Relaxed structures: R-3m Cs2O(0001) on P63/mmc MoTe2(0001)

3 cells of Cs2O(0001) on 4 of MoTe2(0001), with [1-100] along [11-20]; the film is strained by −1.5% and −1.5% in the plane and +2.0% along its normal. The learned potential PET-MAD placed the film on the substrate, for up to three pairs of terminations. DFT then relaxed up to 6 Å on each side of the interface, with the rest of the substrate held and the rest of the film rigid, and the same atoms of each slab alone.

The interface (18 Cs, 16 Mo, 9 O and 32 Te atoms), relaxed in r2SCAN+rVV10:
75
Lattice="7.0916 0 0 -3.5458 6.1415 0 0 0 57.6" pbc="T T F"
Te 1.768 1.024 6.53
Te 5.314 1.024 6.53
Te -0.005 4.094 6.53
Te 3.541 4.094 6.53
Mo -0.007 2.048 8.32
Mo 3.539 2.048 8.32
Mo -1.78 5.119 8.32
Mo 1.766 5.119 8.32
Te 1.767 1.024 10.113
Te 5.313 1.024 10.113
Te -0.006 4.094 10.113
Te 3.54 4.094 10.113
Te 0 2.047 13.591
Te 3.546 2.047 13.591
Te -1.773 5.118 13.591
Te 1.773 5.118 13.591
Mo 1.773 1.024 15.387
Mo 5.319 1.024 15.387
Mo 0 4.094 15.387
Mo 3.546 4.094 15.387
Te 0 2.047 17.182
Te 3.546 2.047 17.182
Te -1.773 5.118 17.182
Te 1.773 5.118 17.182
Te 1.773 1.024 20.711
Te 5.319 1.024 20.711
Te 0 4.094 20.711
Te 3.546 4.094 20.711
Mo 0 2.047 22.506
Mo 3.546 2.047 22.506
Mo -1.773 5.118 22.506
Mo 1.773 5.118 22.506
Te 1.773 1.024 24.302
Te 5.319 1.024 24.302
Te 0 4.094 24.302
Te 3.546 4.094 24.302
Te 0.011 2.053 27.8
Te 3.557 2.059 27.796
Te -1.761 5.124 27.796
Te 1.788 5.123 27.795
Mo 1.792 1.027 29.59
Mo 5.321 1.026 29.591
Mo 0.015 4.109 29.59
Mo 3.559 4.105 29.597
Te 0.01 2.051 31.358
Te 3.557 2.058 31.386
Te -1.754 5.128 31.385
Te 1.785 5.124 31.388
Cs 3.75 0.205 35.106
Cs 3.747 4.301 35.097
Cs 0.217 2.264 35.18
O 1.395 0.194 36.733
O 4.923 2.256 36.727
O 1.399 4.315 36.746
Cs 6.116 0.209 38.212
Cs 2.587 2.26 38.214
Cs -0.982 4.315 38.214
Cs 1.392 0.218 41.638
Cs 4.938 2.265 41.638
Cs 1.392 4.312 41.638
O 6.126 0.218 43.18
O 2.58 2.265 43.18
O -0.966 4.312 43.18
Cs 3.758 0.219 44.721
Cs 0.212 2.266 44.721
Cs 3.758 4.313 44.721
Cs 6.134 0.227 48.185
Cs 2.588 2.274 48.185
Cs -0.958 4.321 48.185
O 3.766 0.219 49.688
O 0.22 2.266 49.688
O 3.766 4.313 49.688
Cs 1.399 0.219 51.253
Cs 4.945 2.267 51.253
Cs 1.399 4.314 51.253

The strained slab of R-3m Cs2O(0001) alone (18 Cs and 9 O atoms), relaxed in r2SCAN+rVV10:
27
Lattice="7.0916 0 0 -3.5458 6.1415 0 0 0 30.24" pbc="T T F"
Cs 3.762 0.216 7.073
Cs 0.22 2.267 7.07
Cs 3.76 4.314 7.073
O 1.398 0.22 8.609
O 4.945 2.266 8.603
O 1.398 4.313 8.613
Cs 6.127 0.221 10.14
Cs 2.584 2.263 10.14
Cs -0.966 4.31 10.14
Cs 1.399 0.219 13.531
Cs 4.945 2.266 13.531
Cs 1.399 4.314 13.531
O 6.134 0.219 15.072
O 2.588 2.266 15.072
O -0.958 4.313 15.072
Cs 3.766 0.22 16.614
Cs 0.22 2.267 16.614
Cs 3.766 4.314 16.614
Cs 6.141 0.228 20.078
Cs 2.595 2.276 20.078
Cs -0.951 4.323 20.078
O 3.773 0.22 21.58
O 0.227 2.267 21.58
O 3.773 4.314 21.58
Cs 1.407 0.221 23.146
Cs 4.953 2.268 23.146
Cs 1.407 4.315 23.146
